Relaxed crystal structures

Hf2TlC (P63/mmc), relaxed in r2SCAN:
{"group": "P6_3/mmc", "cell": {"a": 3.334, "c": 14.751}, "sites": [["Hf", "4f", "1/3", "2/3", 0.5818], ["Tl", "2c", "1/3", "2/3", 0.25], ["C", "2a", 0, 0, 0]]}

Ta2ZnC (P63/mmc), relaxed in r2SCAN:
{"group": "P6_3/mmc", "cell": {"a": 3.106, "c": 13.627}, "sites": [["Ta", "4f", "1/3", "2/3", 0.5893], ["Zn", "2c", "1/3", "2/3", 0.25], ["C", "2a", 0, 0, 0]]}

Ta2HgC (P63/mmc), relaxed in r2SCAN:
{"group": "P6_3/mmc", "cell": {"a": 3.158, "c": 14.258}, "sites": [["Ta", "4f", "1/3", "2/3", 0.5827], ["Hg", "2c", "1/3", "2/3", 0.25], ["C", "2a", 0, 0, 0]]}

Ta2PtC (P63/mmc), relaxed in r2SCAN:
{"group": "P6_3/mmc", "cell": {"a": 3.101, "c": 13.611}, "sites": [["Ta", "4f", "1/3", "2/3", 0.5905], ["Pt", "2c", "1/3", "2/3", 0.25], ["C", "2a", 0, 0, 0]]}

Ta2ZnC (P63/mmc), relaxed in PBEsol:
{"group": "P6_3/mmc", "cell": {"a": 3.093, "c": 13.536}, "sites": [["Ta", "4f", "1/3", "2/3", 0.5892], ["Zn", "2c", "1/3", "2/3", 0.25], ["C", "2a", 0, 0, 0]]}

Ta2AuC (P63/mmc), relaxed in PBEsol:
{"group": "P6_3/mmc", "cell": {"a": 3.117, "c": 13.757}, "sites": [["Ta", "4f", "1/3", "2/3", 0.5868], ["Au", "2c", "1/3", "2/3", 0.25], ["C", "2a", 0, 0, 0]]}

Re2OsC (P63/mmc), relaxed in PBEsol:
{"group": "P6_3/mmc", "cell": {"a": 2.78, "c": 14.482}, "sites": [["Re", "4f", "1/3", "2/3", 0.6535], ["C", "2c", "1/3", "2/3", 0.25], ["Os", "2a", 0, 0, 0]]}

WRe2C (P63/mmc), relaxed in r2SCAN:
{"group": "P6_3/mmc", "cell": {"a": 2.836, "c": 14.69}, "sites": [["Re", "4f", "1/3", "2/3", 0.6549], ["C", "2c", "1/3", "2/3", 0.25], ["W", "2a", 0, 0, 0]]}

WRe2C (P-6m2), relaxed in r2SCAN:
{"group": "P-6m2", "cell": {"a": 2.834, "c": 7.314}, "sites": [["Re", "2h", "1/3", "2/3", 0.3092], ["C", "1b", 0, 0, 0.5], ["W", "1a", 0, 0, 0]]}

Ta2CuC (P63/mmc), relaxed in PBEsol:
{"group": "P6_3/mmc", "cell": {"a": 3.086, "c": 13.133}, "sites": [["Ta", "4f", "1/3", "2/3", 0.5928], ["Cu", "2c", "1/3", "2/3", 0.25], ["C", "2a", 0, 0, 0]]}

Ta2CdC (P63/mmc), relaxed in r2SCAN:
{"group": "P6_3/mmc", "cell": {"a": 3.125, "c": 14.623}, "sites": [["Ta", "4f", "1/3", "2/3", 0.5822], ["Cd", "2c", "1/3", "2/3", 0.25], ["C", "2a", 0, 0, 0]]}

Pa2CdC (P63/mmc), relaxed in PBEsol:
{"group": "P6_3/mmc", "cell": {"a": 3.261, "c": 17.338}, "sites": [["Pa", "4f", "1/3", "2/3", 0.5865], ["Cd", "2c", "1/3", "2/3", 0.25], ["C", "2a", 0, 0, 0]]}

Hf2CTe (P63/mmc), relaxed in r2SCAN:
{"group": "P6_3/mmc", "cell": {"a": 3.52, "c": 13.094}, "sites": [["Hf", "4f", "1/3", "2/3", 0.5875], ["Te", "2c", "1/3", "2/3", 0.25], ["C", "2a", 0, 0, 0]]}
